Relaxed structures from a DFT study of interstitial H at the extrinsic stacking fault on (111) in Ge (Fd-3m)

They can include metastable forms, forms that only their symmetry keeps from distorting, and reference structures, such as a clean host or a free molecule. Many lattices were held, and may come from another functional. Learned potentials proposed many of the starting structures, and made any amorphous part.

A periodic cell with the fault and a point defect at one site (168 Ge and 1 H atoms, charge +1), relaxed in r2SCAN:
169
Lattice="12.0491 -6.9566 0 0 13.9131 0 0 0 22.9983" pbc="T T T"
Ge 12.047 -6.951 2.434
Ge 6.024 -3.475 2.43
Ge 10.031 -3.467 2.418
Ge 4.018 0.005 2.433
Ge 8.03 0.006 2.43
Ge 2.008 3.487 2.423
Ge 6.033 3.489 2.418
Ge 10.041 3.482 2.43
Ge -0.001 6.961 2.43
Ge 4.016 6.961 2.43
Ge 8.034 6.962 2.431
Ge 2.008 10.443 2.439
Ge 8.033 -4.632 3.245
Ge 12.04 -4.623 3.223
Ge 6.025 -1.157 3.246
Ge 10.039 -1.152 3.244
Ge 4.025 2.332 3.223
Ge 8.033 2.325 3.244
Ge 2.008 5.803 3.245
Ge 6.026 5.804 3.244
Ge 10.041 5.8 3.248
Ge 0 9.28 3.246
Ge 4.017 9.279 3.246
Ge 2.008 -1.147 3.26
Ge 8.031 -4.631 5.703
Ge 12.023 -4.611 5.675
Ge 2.007 -1.155 5.729
Ge 6.028 -1.158 5.705
Ge 10.035 -1.149 5.701
Ge 4.041 2.346 5.675
Ge 8.033 2.325 5.702
Ge 2.008 5.801 5.703
Ge 6.029 5.807 5.701
Ge 10.036 5.799 5.706
Ge 0.001 9.272 5.703
Ge 4.014 9.272 5.703
Ge 2.008 1.207 6.439
Ge 10.04 -5.794 6.52
Ge 4.021 -2.322 6.523
Ge 8.035 -2.315 6.53
Ge 12.043 -2.302 6.524
Ge 6.026 1.162 6.519
Ge 10.038 1.166 6.528
Ge 8.03 4.641 6.53
Ge 12.045 4.635 6.525
Ge 4.023 4.654 6.524
Ge 2.008 8.117 6.53
Ge 6.028 8.122 6.528
Ge 2.007 1.558 8.877
Ge 8.029 -2.326 9.009
Ge 12.03 -2.272 9.006
Ge 10.017 1.144 9.007
Ge 6.033 1.154 8.997
Ge 8.035 4.632 9.009
Ge 11.977 4.563 9.001
Ge 4.035 4.679 9.006
Ge 2.008 8.107 9.009
Ge 6.047 8.102 9.007
Ge 10.035 8.111 8.998
Ge 4.088 11.524 8.998
H 1.975 -0.014 9.397
Ge 10.015 -1.155 9.847
Ge 8.03 2.318 9.843
Ge 2.008 5.797 9.844
Ge 6.046 5.802 9.846
Ge 8.034 9.273 9.844
Ge 11.98 -4.572 9.86
Ge 6.035 -1.156 9.853
Ge 12.029 2.26 9.851
Ge 4.085 2.377 9.861
Ge 10.031 5.8 9.854
Ge 4.034 9.221 9.851
Ge 2.008 12.336 9.98
Ge 6.035 -1.171 12.303
Ge 10.04 -1.169 12.3
Ge 0.006 2.32 12.311
Ge 4.012 2.319 12.312
Ge 8.032 2.309 12.296
Ge 12.042 2.302 12.305
Ge 2.009 5.798 12.297
Ge 6.027 5.788 12.299
Ge 10.032 5.785 12.304
Ge 4.025 9.26 12.305
Ge 8.035 9.266 12.297
Ge 2.009 12.723 12.386
Ge 10.036 -3.487 13.125
Ge 4.034 -0.005 13.121
Ge 8.037 -0.006 13.125
Ge 12.046 -0.014 13.127
Ge 2.009 3.484 13.127
Ge 6.029 3.47 13.125
Ge 10.037 3.467 13.125
Ge 4.02 6.943 13.126
Ge 8.029 6.95 13.125
Ge 12.032 6.952 13.121
Ge 6.028 10.424 13.124
Ge 2.008 10.386 13.154
Ge 10.04 -3.482 15.605
Ge 4.017 -0.004 15.604
Ge 8.033 -0.004 15.604
Ge 2.009 3.475 15.607
Ge 6.025 3.473 15.605
Ge 10.04 3.473 15.605
Ge -0.001 6.949 15.605
Ge 4.018 6.948 15.605
Ge 8.032 6.953 15.604
Ge 2.008 10.416 15.629
Ge 6.026 10.429 15.604
Ge 0 13.91 15.604
Ge 6.026 -1.164 16.422
Ge 10.04 -1.164 16.424
Ge 0.001 2.316 16.423
Ge 4.018 2.315 16.423
Ge 8.033 2.315 16.424
Ge 12.043 2.309 16.432
Ge 2.009 5.795 16.426
Ge 6.027 5.792 16.424
Ge 10.041 5.793 16.422
Ge 4.025 9.265 16.431
Ge 8.034 9.271 16.425
Ge 2.009 12.747 16.421
Ge 6.022 -1.161 18.879
Ge 10.04 -1.161 18.881
Ge 0 2.317 18.881
Ge 4.016 2.317 18.881
Ge 8.032 2.317 18.882
Ge 12.046 2.315 18.888
Ge 2.008 5.797 18.883
Ge 6.025 5.795 18.881
Ge 10.042 5.796 18.879
Ge 4.019 9.272 18.887
Ge 8.033 9.274 18.882
Ge 2.007 12.752 18.88
Ge 10.042 -5.798 19.696
Ge 4.016 -2.32 19.696
Ge 8.031 -2.319 19.693
Ge 2.008 1.158 19.696
Ge 6.024 1.158 19.696
Ge 10.038 1.157 19.7
Ge 0 4.638 19.695
Ge 4.017 4.637 19.694
Ge 8.035 4.637 19.693
Ge 2.009 8.116 19.7
Ge 6.028 8.113 19.7
Ge 0 11.594 19.697
Ge 10.042 -5.795 22.155
Ge 4.016 -2.317 22.155
Ge 8.029 -2.315 22.15
Ge 2.008 1.161 22.154
Ge 6.023 1.161 22.154
Ge 10.039 1.161 22.157
Ge -0.001 4.641 22.152
Ge 4.017 4.641 22.151
Ge 8.036 4.641 22.15
Ge 2.008 8.121 22.159
Ge 6.026 8.117 22.157
Ge 0 11.596 22.155
Ge 6.024 -3.476 22.97
Ge 10.038 -3.473 22.961
Ge 0.001 0.002 22.972
Ge 4.015 0.002 22.971
Ge 8.03 0.002 22.97
Ge 2.008 3.482 22.964
Ge 6.028 3.484 22.962
Ge 10.042 3.481 22.97
Ge 0 6.959 22.97
Ge 4.017 6.959 22.97
Ge 8.035 6.959 22.971
Ge 2.008 10.442 22.976

A periodic cell with the fault and a point defect at one site (168 Ge and 1 H atoms, charge +1), relaxed in r2SCAN:
169
Lattice="12.0491 -6.9566 0 0 13.9131 0 0 0 22.9983" pbc="T T T"
Ge 12.048 -6.957 2.432
Ge 10.036 -3.475 2.431
Ge 4.016 -0.003 2.432
Ge 8.034 0 2.432
Ge 12.045 0.003 2.432
Ge 2.005 3.481 2.432
Ge 6.027 3.48 2.432
Ge 10.045 3.481 2.432
Ge 4.016 6.959 2.432
Ge 8.037 6.96 2.431
Ge 2.008 10.43 2.431
Ge 6.025 10.431 2.432
Ge 12.043 -4.635 3.239
Ge 6.027 -1.164 3.24
Ge 4.017 2.319 3.238
Ge 8.038 2.321 3.24
Ge 2.005 5.802 3.239
Ge 6.029 5.802 3.239
Ge 2.007 12.749 3.238
Ge 8.033 -4.637 3.252
Ge 10.041 -1.158 3.25
Ge 10.042 5.798 3.25
Ge 0 9.276 3.252
Ge 4.017 9.276 3.25
Ge 8.032 -4.638 5.71
Ge 12.034 -4.632 5.692
Ge 6.027 -1.174 5.693
Ge 10.039 -1.158 5.709
Ge 4.016 2.319 5.696
Ge 8.046 2.324 5.693
Ge 1.996 5.807 5.692
Ge 6.036 5.808 5.692
Ge 10.042 5.798 5.708
Ge -0.001 9.276 5.711
Ge 4.015 9.273 5.708
Ge 2.005 12.738 5.692
Ge 10.039 -5.797 6.533
Ge 4.016 -2.32 6.524
Ge 8.034 -2.32 6.532
Ge 1.99 1.149 6.478
Ge 6.042 1.15 6.483
Ge 10.043 1.159 6.532
Ge -0.001 4.639 6.524
Ge 8.033 4.639 6.524
Ge 12.047 4.637 6.532
Ge 4.016 4.659 6.479
Ge 2.007 8.119 6.533
Ge 6.025 8.119 6.532
Ge 10.039 -5.797 9.014
Ge 8.034 -2.322 9.014
Ge 12.04 -2.314 9.005
Ge 1.939 1.119 8.954
Ge 6.094 1.119 8.961
Ge 10.044 1.16 9.013
Ge 8.041 4.643 9.004
Ge 12.048 4.635 9.014
Ge 4.016 4.718 8.955
Ge 2.006 8.118 9.014
Ge 6.026 8.119 9.013
Ge 4.016 11.584 9.004
Ge 4.016 2.318 9.412
Ge 8.032 -4.638 9.841
Ge 12.039 -4.624 9.84
Ge 6.017 -1.177 9.841
Ge 10.035 -1.157 9.841
Ge 8.044 2.332 9.841
Ge 1.99 5.798 9.84
Ge 6.04 5.799 9.84
Ge 10.045 5.8 9.841
Ge -0.001 9.275 9.841
Ge 4.015 9.269 9.841
Ge 2.014 12.737 9.839
H 3.982 2.34 11.068
Ge 12.04 -4.651 12.296
Ge 8.033 -4.638 12.294
Ge 6.043 -1.162 12.296
Ge 10.047 -1.162 12.295
Ge 8.045 2.305 12.296
Ge 2.015 5.812 12.297
Ge 6.019 5.814 12.296
Ge 10.037 5.795 12.294
Ge 0.001 9.276 12.294
Ge 4.017 9.281 12.294
Ge 1.992 12.752 12.295
Ge 4.017 2.319 12.724
Ge 10.037 -3.479 13.121
Ge 8.041 -0.005 13.132
Ge 12.048 0.002 13.122
Ge 10.044 3.478 13.122
Ge 4.016 6.967 13.131
Ge 8.034 6.959 13.121
Ge 12.041 6.952 13.131
Ge 2.007 10.432 13.121
Ge 6.026 10.432 13.122
Ge 4.016 -0.081 13.177
Ge 1.938 3.518 13.183
Ge 6.094 3.518 13.178
Ge 10.039 -3.477 15.603
Ge -0.001 0 15.611
Ge 8.033 0 15.612
Ge 12.047 0.002 15.603
Ge 10.043 3.479 15.603
Ge 4.016 6.957 15.611
Ge 8.034 6.958 15.602
Ge 2.008 10.432 15.602
Ge 6.025 10.432 15.603
Ge 4.016 -0.019 15.655
Ge 1.989 3.489 15.658
Ge 6.041 3.489 15.655
Ge 8.034 -4.637 16.424
Ge 12.034 -4.643 16.444
Ge 6.037 -1.169 16.443
Ge 10.043 -1.16 16.427
Ge 4.016 2.32 16.44
Ge 8.048 2.315 16.443
Ge 2.006 5.814 16.444
Ge 6.028 5.813 16.443
Ge 10.04 5.797 16.426
Ge 0.001 9.276 16.424
Ge 4.017 9.278 16.427
Ge 1.997 12.744 16.442
Ge 8.032 -4.637 18.883
Ge 12.043 -4.639 18.898
Ge 6.028 -1.163 18.896
Ge 10.041 -1.159 18.885
Ge 4.016 2.319 18.898
Ge 8.037 2.318 18.897
Ge 2.006 5.803 18.898
Ge 6.025 5.803 18.897
Ge 10.04 5.798 18.885
Ge -0.001 9.275 18.883
Ge 4.016 9.276 18.885
Ge 2.004 12.75 18.896
Ge 8.037 -2.321 19.703
Ge 12.048 -2.317 19.704
Ge 2.005 1.158 19.705
Ge 6.028 1.158 19.705
Ge 10.045 1.158 19.704
Ge 4.017 4.642 19.705
Ge 8.035 4.64 19.704
Ge 12.045 4.636 19.703
Ge 2.008 8.122 19.704
Ge 6.025 8.122 19.704
Ge 10.037 8.115 19.704
Ge 4.016 11.593 19.703
Ge 10.039 -5.796 22.16
Ge 8.033 -2.319 22.159
Ge 12.047 -2.318 22.161
Ge 2.007 1.159 22.162
Ge 6.025 1.159 22.161
Ge 10.042 1.16 22.16
Ge 4.016 4.639 22.162
Ge 8.034 4.639 22.161
Ge 2.007 8.117 22.16
Ge 6.025 8.117 22.16
Ge -0.001 11.594 22.159
Ge 4.016 11.593 22.16
Ge 12.048 -6.957 22.973
Ge 6.025 -3.478 22.974
Ge 10.039 -3.477 22.974
Ge 4.017 -0.001 22.973
Ge 8.035 0 22.973
Ge 2.007 3.48 22.974
Ge 6.026 3.479 22.973
Ge 10.042 3.479 22.974
Ge -0.001 6.959 22.974
Ge 4.017 6.959 22.973
Ge 8.033 6.958 22.974
Ge 2.008 10.435 22.974

A periodic cell with the fault and a point defect at one site (168 Ge and 1 H atoms, charge +1), relaxed in r2SCAN:
169
Lattice="12.0491 -6.9566 0 0 13.9131 0 0 0 22.9983" pbc="T T T"
Ge 10.041 -3.483 2.429
Ge 4.016 -0.001 2.431
Ge 8.033 -0.008 2.434
Ge 2.007 3.475 2.43
Ge 6.031 3.476 2.427
Ge 10.041 3.472 2.433
Ge 4.015 6.948 2.434
Ge -0.001 6.952 2.439
Ge 8.031 6.955 2.432
Ge 2.009 10.428 2.434
Ge 6.019 10.433 2.427
Ge -0.001 13.905 2.435
Ge 8.026 -4.635 3.24
Ge 0 2.315 3.249
Ge 4.023 2.322 3.24
Ge 6.026 5.793 3.25
Ge 6.022 -1.163 3.25
Ge 10.042 -1.167 3.257
Ge 8.035 2.31 3.25
Ge 2.005 5.79 3.259
Ge 10.038 5.792 3.251
Ge 0.001 9.273 3.254
Ge 4.016 9.266 3.251
Ge 2.011 12.749 3.251
Ge 6.021 -1.165 5.706
Ge 10.04 -1.171 5.714
Ge -0.001 2.327 5.703
Ge 4.025 2.321 5.691
Ge 8.033 2.307 5.705
Ge 2.009 5.785 5.718
Ge 6.027 5.791 5.704
Ge 10.037 5.785 5.705
Ge 0.001 9.272 5.71
Ge 4.016 9.265 5.706
Ge 8.022 9.279 5.691
Ge 2.011 12.742 5.706
Ge 8.025 -2.319 6.538
Ge 2.02 1.163 6.5
Ge 6.022 1.153 6.534
Ge 10.043 1.153 6.539
Ge 4.021 4.635 6.539
Ge 8.027 4.625 6.536
Ge 2.004 8.109 6.541
Ge 6.024 8.109 6.533
Ge 10.025 8.119 6.499
Ge -0.001 11.594 6.54
Ge 4.018 11.581 6.538
Ge 12.045 -2.318 6.58
Ge 8.024 -2.301 9.015
Ge 2.11 1.135 8.958
Ge 6.026 1.14 9.01
Ge 10.061 1.142 9.01
Ge 8.017 4.586 9.009
Ge 4.02 4.652 9.015
Ge 12.045 4.663 9.013
Ge 1.991 8.095 9.013
Ge 6.025 8.094 9.008
Ge 9.934 8.093 8.954
Ge 4.026 11.541 9.012
Ge 12.046 -2.427 9.052
Ge 8.001 -4.615 9.841
Ge 2.051 -1.174 9.823
Ge 6.014 -1.17 9.846
Ge 10.066 -1.197 9.847
Ge 4.05 2.338 9.84
Ge 8.038 2.275 9.845
Ge 6.035 5.784 9.844
Ge 9.996 5.784 9.819
Ge 4.02 9.231 9.847
Ge 0.005 9.283 9.847
Ge 1.989 5.756 9.85
Ge 0.003 1.831 10.01
H 12.026 -6.664 10.541
Ge 8.03 -4.635 12.295
Ge 6.022 -1.15 12.296
Ge 2 -1.132 12.281
Ge 10.029 -1.137 12.296
Ge 4.01 2.323 12.295
Ge 8.029 2.334 12.294
Ge 12.047 2.33 12.297
Ge 2.016 5.82 12.297
Ge 6.023 5.806 12.295
Ge 10.046 5.825 12.276
Ge 4.015 9.291 12.295
Ge 12.047 -4.58 12.394
Ge 6.03 -3.469 13.121
Ge 10.016 -3.444 13.145
Ge 4.014 0.002 13.125
Ge 8.028 0.02 13.125
Ge 2.028 3.514 13.147
Ge 6.017 3.487 13.12
Ge 10.042 3.5 13.115
Ge 0 6.964 13.124
Ge 4.022 6.976 13.125
Ge 8.036 6.958 13.123
Ge 2.004 10.455 13.118
Ge 0 0.029 13.152
Ge 6.022 -3.472 15.6
Ge 10.037 -3.469 15.618
Ge 4.012 0.008 15.603
Ge 8.031 0.003 15.602
Ge 2.012 3.488 15.619
Ge 6.027 3.484 15.598
Ge 10.039 3.486 15.595
Ge 12.048 6.942 15.617
Ge -0.001 6.965 15.602
Ge 4.016 6.961 15.602
Ge 8.035 6.963 15.601
Ge 2.01 10.443 15.597
Ge 8.028 -4.633 16.429
Ge 2.011 -1.157 16.438
Ge 6.021 -1.153 16.424
Ge 10.041 -1.15 16.432
Ge 0 2.316 16.425
Ge 4.021 2.325 16.43
Ge 8.033 2.323 16.421
Ge 2.006 5.808 16.433
Ge 6.025 5.804 16.423
Ge 10.036 5.798 16.437
Ge -0.001 9.285 16.42
Ge 4.015 9.281 16.423
Ge 8.029 -4.636 18.885
Ge 12.048 -4.634 18.882
Ge 2.01 -1.157 18.89
Ge 6.023 -1.157 18.881
Ge 10.04 -1.153 18.887
Ge 4.019 2.322 18.886
Ge 8.034 2.323 18.879
Ge 2.007 5.805 18.887
Ge 6.024 5.8 18.881
Ge 10.037 5.798 18.89
Ge -0.001 9.281 18.879
Ge 4.014 9.28 18.881
Ge 10.041 -5.794 19.7
Ge 4.018 -2.315 19.702
Ge 8.032 -2.315 19.698
Ge 2.009 1.164 19.7
Ge 6.028 1.162 19.698
Ge 10.042 1.166 19.7
Ge 0 4.643 19.699
Ge 4.017 4.643 19.698
Ge 8.031 4.64 19.701
Ge 2.007 8.123 19.701
Ge 6.021 8.119 19.699
Ge 0 11.598 19.701
Ge 10.04 -5.797 22.158
Ge 4.016 -2.318 22.157
Ge 8.031 -2.32 22.155
Ge 2.008 1.161 22.157
Ge 6.026 1.159 22.156
Ge 10.041 1.16 22.158
Ge -0.001 4.639 22.156
Ge 4.017 4.638 22.156
Ge 8.033 4.638 22.157
Ge 2.007 8.117 22.159
Ge 6.022 8.115 22.158
Ge 0 11.593 22.159
Ge 6.023 -3.477 22.971
Ge 10.042 -3.477 22.971
Ge 0.001 0 22.975
Ge 4.018 0.002 22.972
Ge 8.035 -0.002 22.974
Ge 2.009 3.48 22.972
Ge 6.028 3.479 22.97
Ge 10.042 3.479 22.975
Ge 0.001 6.958 22.977
Ge 4.015 6.955 22.974
Ge 8.032 6.958 22.973
Ge 2.01 10.436 22.975

A periodic cell with the fault and a point defect at one site (168 Ge and 1 H atoms, charge +1), relaxed in r2SCAN:
169
Lattice="12.0491 -6.9566 0 0 13.9131 0 0 0 22.9983" pbc="T T T"
H 12.008 -6.926 1.208
Ge 6.021 -3.476 2.436
Ge 10.025 -3.477 2.438
Ge 4.028 0.014 2.438
Ge 8.033 -0.001 2.437
Ge 2.025 3.481 2.439
Ge 6.029 3.48 2.437
Ge 10.047 3.462 2.439
Ge 0 6.951 2.436
Ge 4.017 6.956 2.437
Ge 8.024 6.97 2.438
Ge 2.002 10.417 2.438
Ge 0.001 0 2.868
Ge 8.025 -4.633 3.269
Ge 2.078 -1.199 3.315
Ge 6.029 -1.161 3.261
Ge 10.041 -1.157 3.26
Ge 4.026 2.324 3.269
Ge 8.031 2.317 3.261
Ge 0.001 2.399 3.322
Ge 2.01 5.801 3.261
Ge 6.023 5.796 3.26
Ge 9.973 5.757 3.322
Ge 0 9.265 3.269
Ge 4.02 9.273 3.261
Ge 8.028 -4.636 5.726
Ge 6.024 -1.159 5.72
Ge 10.039 -1.16 5.72
Ge 4.02 2.321 5.726
Ge 8.032 2.317 5.72
Ge 2.008 5.797 5.72
Ge 6.023 5.798 5.72
Ge -0.001 9.271 5.726
Ge 4.015 9.274 5.72
Ge 2.024 -1.169 5.77
Ge -0.001 2.339 5.775
Ge 10.022 5.786 5.775
Ge 8.032 -2.316 6.543
Ge 6.027 1.158 6.544
Ge 10.039 1.158 6.544
Ge 4.016 4.64 6.543
Ge 2.01 8.115 6.544
Ge 6.023 8.115 6.544
Ge 10.034 -5.793 6.557
Ge 4.034 -2.33 6.565
Ge 2.016 1.164 6.556
Ge 8.013 4.626 6.567
Ge 0 4.661 6.567
Ge 0 11.586 6.556
Ge 10.038 -5.795 9.034
Ge 4.021 -2.322 9.039
Ge 8.032 -2.318 9.023
Ge 2.009 1.16 9.034
Ge 6.024 1.159 9.023
Ge 10.04 1.16 9.023
Ge -0.001 4.645 9.041
Ge 4.015 4.638 9.023
Ge 8.026 4.634 9.041
Ge 2.008 8.116 9.023
Ge 6.023 8.116 9.023
Ge 0 11.592 9.034
Ge 8.028 -4.636 9.845
Ge 12.048 -4.636 9.847
Ge 2.009 -1.161 9.847
Ge 6.027 -1.158 9.846
Ge 10.035 -1.157 9.847
Ge 4.018 2.32 9.845
Ge 8.031 2.314 9.847
Ge 12.048 2.315 9.845
Ge 2.01 5.799 9.847
Ge 6.018 5.799 9.847
Ge 10.037 5.796 9.846
Ge 4.015 9.27 9.846
Ge 8.03 -4.635 12.297
Ge 2.01 -1.159 12.299
Ge 6.027 -1.157 12.297
Ge 10.038 -1.158 12.298
Ge 0 2.32 12.299
Ge 4.019 2.321 12.297
Ge 8.034 2.317 12.298
Ge 2.011 5.799 12.298
Ge 6.022 5.8 12.298
Ge 10.041 5.797 12.298
Ge 0.001 9.273 12.297
Ge 4.016 9.273 12.297
Ge 6.02 -3.476 13.111
Ge 10.039 -3.477 13.112
Ge 0 0 13.114
Ge 4.018 0.001 13.113
Ge 8.032 0 13.12
Ge 2.009 3.479 13.112
Ge 6.027 3.481 13.111
Ge 10.04 3.477 13.112
Ge -0.001 6.953 13.111
Ge 4.016 6.957 13.12
Ge 8.031 6.958 13.112
Ge 2.008 10.433 13.113
Ge 6.018 -3.474 15.587
Ge 10.038 -3.475 15.59
Ge 0 0 15.592
Ge 4.02 0.001 15.59
Ge 8.032 0 15.597
Ge 2.01 3.481 15.59
Ge 6.03 3.482 15.588
Ge 10.04 3.475 15.59
Ge 0 6.95 15.588
Ge 4.016 6.957 15.597
Ge 8.029 6.958 15.59
Ge 2.009 10.432 15.591
Ge 8.026 -4.633 16.396
Ge 2.011 -1.16 16.403
Ge 6.025 -1.158 16.415
Ge 10.041 -1.159 16.415
Ge 0.001 2.323 16.402
Ge 4.023 2.324 16.398
Ge 8.034 2.319 16.415
Ge 2.009 5.798 16.414
Ge 6.025 5.798 16.414
Ge 10.039 5.796 16.402
Ge 0 9.269 16.398
Ge 4.017 9.275 16.415
Ge 8.012 -4.626 18.848
Ge 4.035 2.33 18.85
Ge 2.016 -1.164 18.859
Ge 6.026 -1.158 18.872
Ge 10.039 -1.158 18.872
Ge 0 2.328 18.858
Ge 8.033 2.317 18.872
Ge 2.01 5.798 18.872
Ge 6.023 5.798 18.872
Ge 10.033 5.793 18.858
Ge 0 9.254 18.85
Ge 4.016 9.274 18.872
Ge 10.023 -5.786 19.633
Ge 2.025 1.17 19.637
Ge 0.001 11.576 19.638
Ge 4.021 -2.321 19.686
Ge 8.033 -2.317 19.691
Ge 6.026 1.159 19.691
Ge 10.04 1.16 19.691
Ge 0 4.642 19.686
Ge 4.017 4.64 19.691
Ge 8.03 4.636 19.686
Ge 2.01 8.116 19.691
Ge 6.024 8.115 19.691
Ge 9.973 -5.758 22.087
Ge 4.025 -2.324 22.144
Ge 2.077 1.199 22.094
Ge 0 4.647 22.144
Ge 8.025 4.633 22.144
Ge 0 11.515 22.095
Ge 8.031 -2.318 22.151
Ge 6.028 1.16 22.151
Ge 10.04 1.156 22.152
Ge 4.019 4.639 22.152
Ge 2.009 8.112 22.151
Ge 6.022 8.117 22.151
Ge 0 0 22.546
Ge 6.03 -3.481 22.977
Ge 10.048 -3.464 22.974
Ge 4.029 -0.013 22.975
Ge 8.034 0 22.976
Ge 2.003 3.494 22.975
Ge 6.021 3.476 22.977
Ge 10.025 3.476 22.976
Ge 8.025 6.944 22.974
Ge 0.001 6.962 22.977
Ge 4.018 6.956 22.976
Ge 2.026 10.431 22.975

A periodic cell with the fault and a point defect at one site (168 Ge and 1 H atoms, charge +1), relaxed in r2SCAN:
169
Lattice="12.0491 -6.9566 0 0 13.9131 0 0 0 22.9983" pbc="T T T"
H 1.795 1.039 1.711
Ge 0.451 0.26 2.25
Ge 6.03 -3.463 2.438
Ge 10.006 -3.464 2.443
Ge 8.066 0.023 2.438
Ge 6.02 3.475 2.434
Ge 10.053 3.539 2.446
Ge 8.092 6.936 2.446
Ge 0.016 6.953 2.438
Ge 4.053 6.973 2.438
Ge 2.004 10.397 2.442
Ge 4.045 -0.027 2.453
Ge 1.999 3.516 2.453
Ge 10.192 5.884 3.2
Ge 12.016 -4.543 3.308
Ge 10.052 -1.151 3.257
Ge 6.066 -1.146 3.258
Ge 3.995 2.306 3.25
Ge 8.038 2.343 3.253
Ge 12.027 2.31 3.251
Ge 2.041 5.825 3.258
Ge 6.048 5.789 3.253
Ge 4.029 9.28 3.257
Ge 8.014 9.26 3.251
Ge 2.074 12.677 3.307
Ge 8.041 -4.636 5.71
Ge 12.038 -4.626 5.746
Ge 6.042 -1.155 5.713
Ge 10.048 -1.155 5.714
Ge 4.024 2.323 5.705
Ge 8.042 2.328 5.708
Ge 2.021 5.809 5.713
Ge 6.038 5.8 5.708
Ge 10.056 5.806 5.662
Ge 0.006 9.282 5.71
Ge 4.024 9.279 5.714
Ge 2.013 12.738 5.746
Ge 4.032 -2.32 6.548
Ge 8.04 -2.321 6.541
Ge 2.01 1.16 6.532
Ge 6.03 1.163 6.535
Ge 10.045 1.163 6.535
Ge 4.022 4.64 6.535
Ge 8.046 4.645 6.527
Ge 12.035 4.639 6.548
Ge 0.007 4.651 6.548
Ge 2.01 8.123 6.541
Ge 6.03 8.118 6.535
Ge 10.035 8.102 6.548
Ge 4.025 -2.32 9.021
Ge 8.038 -2.32 9.016
Ge 2.01 1.16 9.009
Ge 6.028 1.162 9.011
Ge 10.042 1.16 9.012
Ge 0.004 4.645 9.021
Ge 4.02 4.639 9.011
Ge 8.037 4.64 9.006
Ge 12.047 4.638 9.02
Ge 2.01 8.121 9.016
Ge 6.026 8.117 9.012
Ge 10.04 8.114 9.02
Ge 8.038 -4.636 9.843
Ge 2.016 -1.157 9.838
Ge 6.036 -1.154 9.841
Ge 10.047 -1.154 9.844
Ge 0.006 2.323 9.838
Ge 4.022 2.322 9.837
Ge 8.041 2.324 9.837
Ge 2.019 5.804 9.841
Ge 6.033 5.802 9.837
Ge 10.045 5.799 9.847
Ge 0.004 9.278 9.843
Ge 4.024 9.278 9.844
Ge 12.047 -4.639 12.288
Ge 6.024 -1.16 12.29
Ge 10.037 -1.16 12.292
Ge 4.015 2.318 12.288
Ge 8.032 2.317 12.287
Ge 12.046 2.315 12.292
Ge 2.008 5.796 12.29
Ge 6.023 5.798 12.287
Ge 10.037 5.794 12.295
Ge 4.014 9.272 12.292
Ge 8.028 9.274 12.292
Ge 2.006 12.752 12.288
Ge 6.026 -3.475 13.118
Ge 10.043 -3.476 13.116
Ge 0.003 0.001 13.118
Ge 4.02 0.002 13.117
Ge 8.035 0.003 13.122
Ge 2.012 3.48 13.117
Ge 6.032 3.482 13.112
Ge 10.044 3.479 13.121
Ge 0.004 6.955 13.118
Ge 4.02 6.957 13.122
Ge 8.035 6.959 13.121
Ge 2.011 10.435 13.117
Ge 10.038 -3.479 15.59
Ge 4.016 -0.001 15.591
Ge 8.031 0 15.596
Ge 12.048 -0.005 15.591
Ge 2.008 3.478 15.591
Ge 6.029 3.481 15.585
Ge 10.039 3.475 15.595
Ge 4.015 6.955 15.596
Ge 8.03 6.956 15.595
Ge 2.007 10.432 15.59
Ge 6.02 10.436 15.591
Ge -0.001 13.912 15.592
Ge 12.041 -4.64 16.419
Ge 6.018 -1.163 16.424
Ge 10.034 -1.164 16.423
Ge 4.017 2.319 16.409
Ge 8.026 2.315 16.426
Ge 12.043 2.31 16.417
Ge 2.002 5.792 16.425
Ge 6.018 5.793 16.426
Ge 10.033 5.792 16.421
Ge 4.009 9.271 16.423
Ge 8.022 9.274 16.417
Ge 2.002 12.747 16.419
Ge 8.026 -4.635 18.868
Ge 2.007 -1.158 18.872
Ge 6.019 -1.162 18.88
Ge 10.037 -1.162 18.878
Ge 0.001 2.316 18.872
Ge 4.024 2.323 18.858
Ge 8.03 2.316 18.881
Ge 2.004 5.793 18.88
Ge 6.021 5.796 18.881
Ge 10.036 5.794 18.875
Ge -0.001 9.267 18.868
Ge 4.013 9.273 18.878
Ge 8.026 -2.321 19.702
Ge 12.041 -2.325 19.699
Ge 2.02 1.165 19.676
Ge 6.016 1.155 19.702
Ge 10.038 1.155 19.7
Ge 4.009 4.632 19.702
Ge 8.025 4.633 19.702
Ge 12.044 4.626 19.683
Ge 2.003 8.111 19.702
Ge 6.02 8.115 19.7
Ge 10.028 8.117 19.683
Ge 4.007 11.59 19.699
Ge 1.993 1.15 22.124
Ge 12.028 4.605 22.135
Ge 10.003 8.114 22.135
Ge 8.028 -2.329 22.16
Ge 12.047 -2.323 22.156
Ge 10.029 1.15 22.158
Ge 6.009 1.151 22.161
Ge 4.002 4.628 22.161
Ge 8.029 4.635 22.159
Ge 1.998 8.116 22.16
Ge 6.011 8.11 22.158
Ge 4.012 11.594 22.156
Ge 12.01 6.934 22.872
Ge 10.038 -3.485 22.979
Ge 3.993 -0.008 22.987
Ge 8.021 -0.009 22.978
Ge 12.04 -0.006 22.979
Ge 1.99 3.46 22.988
Ge 6.014 3.472 22.975
Ge 10.026 3.462 22.987
Ge 4.004 6.95 22.978
Ge 8.012 6.951 22.987
Ge 2.001 10.435 22.979
Ge 6.016 10.429 22.979
